Relaxed structures from a DFT study of rutile TiO2 with 2 Al for Ti and 1 O vacancy in 8 formula units; lowest arrangement found, (110) film at +1% biaxial strain

They can include metastable forms, forms that only their symmetry keeps from distorting, and reference structures, such as a clean host or a free molecule. Many lattices were held, and may come from another functional. Learned potentials proposed many of the starting structures, and made any amorphous part.

A crystal, started in the rutile structure (Al2Ti6O15), loosely relaxed in PBEsol while clamped as a (110) film:
{"group": "Cm", "cell": {"a": 13.503, "b": 6.388, "c": 6.476, "beta": 118.11}, "sites": [["Al", "2a", 0.3645, 0.5, 0.3719], ["Al", "2a", 0.3938, 0, 0.9254], ["O", "2a", 0.0051, 0.5, 0.2212], ["O", "2a", 0.2481, 0.5, 0.4517], ["O", "2a", 0.2496, 0.5, 0.0605], ["O", "2a", 0.2529, 0, 0.911], ["O", "2a", 0.4858, 0.5, 0.692], ["O", "2a", 0.4913, 0.5, 0.3105], ["O", "2a", 0.4984, 0, 0.8166], ["O", "4b", 0.1243, 0.298, 0.6323], ["O", "4b", 0.1272, 0.1899, 0.1315], ["O", "4b", 0.3665, 0.1943, 0.3747], ["O", "4b", 0.3753, 0.2974, 0.8812], ["Ti", "2a", 0.0985, 0, 0.6283], ["Ti", "2a", 0.1283, 0.5, 0.1202], ["Ti", "2a", 0.2463, 0.5, 0.7397], ["Ti", "2a", 0.2473, 0, 0.1877], ["Ti", "2a", 0.4906, 0, 0.5002], ["Ti", "2a", 0.4918, 0.5, 0.0163]]}

A crystal, started in the rutile structure (Al2Ti6O15), relaxed in PBEsol while clamped as a (110) film:
{"group": "Cm", "cell": {"a": 13.507, "b": 6.388, "c": 6.498, "beta": 118.15}, "sites": [["Al", "2a", 0.3668, 0.5, 0.3648], ["Al", "2a", 0.3952, 0, 0.9179], ["O", "2a", 0.0072, 0.5, 0.2121], ["O", "2a", 0.2514, 0.5, 0.4477], ["O", "2a", 0.2517, 0.5, 0.0537], ["O", "2a", 0.2546, 0, 0.9024], ["O", "2a", 0.4877, 0.5, 0.6845], ["O", "2a", 0.4939, 0.5, 0.3035], ["O", "2a", 0.4976, 0, 0.8056], ["O", "4b", 0.1255, 0.2989, 0.6264], ["O", "4b", 0.1299, 0.1906, 0.1245], ["O", "4b", 0.3684, 0.1945, 0.3667], ["O", "4b", 0.3777, 0.2979, 0.8768], ["Ti", "2a", 0.1001, 0, 0.6201], ["Ti", "2a", 0.131, 0.5, 0.156], ["Ti", "2a", 0.2481, 0.5, 0.7631], ["Ti", "2a", 0.25, 0, 0.1796], ["Ti", "2a", 0.4921, 0, 0.5168], ["Ti", "2a", 0.4942, 0.5, 0.0084]]}

A crystal, started in the rutile structure (Al2Ti6O15), relaxed in r2SCAN+rVV10 while clamped as a (110) film:
{"group": "Cm", "cell": {"a": 13.512, "b": 6.379, "c": 6.469, "beta": 117.98}, "sites": [["Al", "2a", 0.3667, 0.5, 0.3655], ["Al", "2a", 0.3949, 0, 0.9168], ["O", "2a", 0.0059, 0.5, 0.2105], ["O", "2a", 0.2516, 0.5, 0.4478], ["O", "2a", 0.2518, 0.5, 0.0546], ["O", "2a", 0.2551, 0, 0.9037], ["O", "2a", 0.4881, 0.5, 0.6843], ["O", "2a", 0.4925, 0.5, 0.3022], ["O", "2a", 0.4979, 0, 0.8064], ["O", "4b", 0.1254, 0.2986, 0.6252], ["O", "4b", 0.1296, 0.1904, 0.1258], ["O", "4b", 0.3682, 0.1951, 0.368], ["O", "4b", 0.3773, 0.2971, 0.8755], ["Ti", "2a", 0.1005, 0, 0.6193], ["Ti", "2a", 0.1308, 0.5, 0.1546], ["Ti", "2a", 0.2494, 0.5, 0.7626], ["Ti", "2a", 0.2509, 0, 0.1822], ["Ti", "2a", 0.4929, 0, 0.5163], ["Ti", "2a", 0.4947, 0.5, 0.0089]]}

A crystal, started in the rutile structure (Al2Ti6O15), relaxed in LDA while clamped as a (110) film:
{"group": "Cm", "cell": {"a": 13.407, "b": 6.338, "c": 6.425, "beta": 118.1}, "sites": [["Al", "2a", 0.3665, 0.5, 0.3654], ["Al", "2a", 0.3949, 0, 0.9169], ["O", "2a", 0.0069, 0.5, 0.2129], ["O", "2a", 0.251, 0.5, 0.4484], ["O", "2a", 0.251, 0.5, 0.0535], ["O", "2a", 0.2545, 0, 0.9025], ["O", "2a", 0.4872, 0.5, 0.6855], ["O", "2a", 0.4932, 0.5, 0.3031], ["O", "2a", 0.4989, 0, 0.8076], ["O", "4b", 0.1251, 0.2987, 0.6259], ["O", "4b", 0.1295, 0.1905, 0.125], ["O", "4b", 0.3683, 0.195, 0.3674], ["O", "4b", 0.3772, 0.2974, 0.876], ["Ti", "2a", 0.1003, 0, 0.6211], ["Ti", "2a", 0.1306, 0.5, 0.1514], ["Ti", "2a", 0.2495, 0.5, 0.7608], ["Ti", "2a", 0.2508, 0, 0.182], ["Ti", "2a", 0.4936, 0, 0.5153], ["Ti", "2a", 0.4955, 0.5, 0.0096]]}
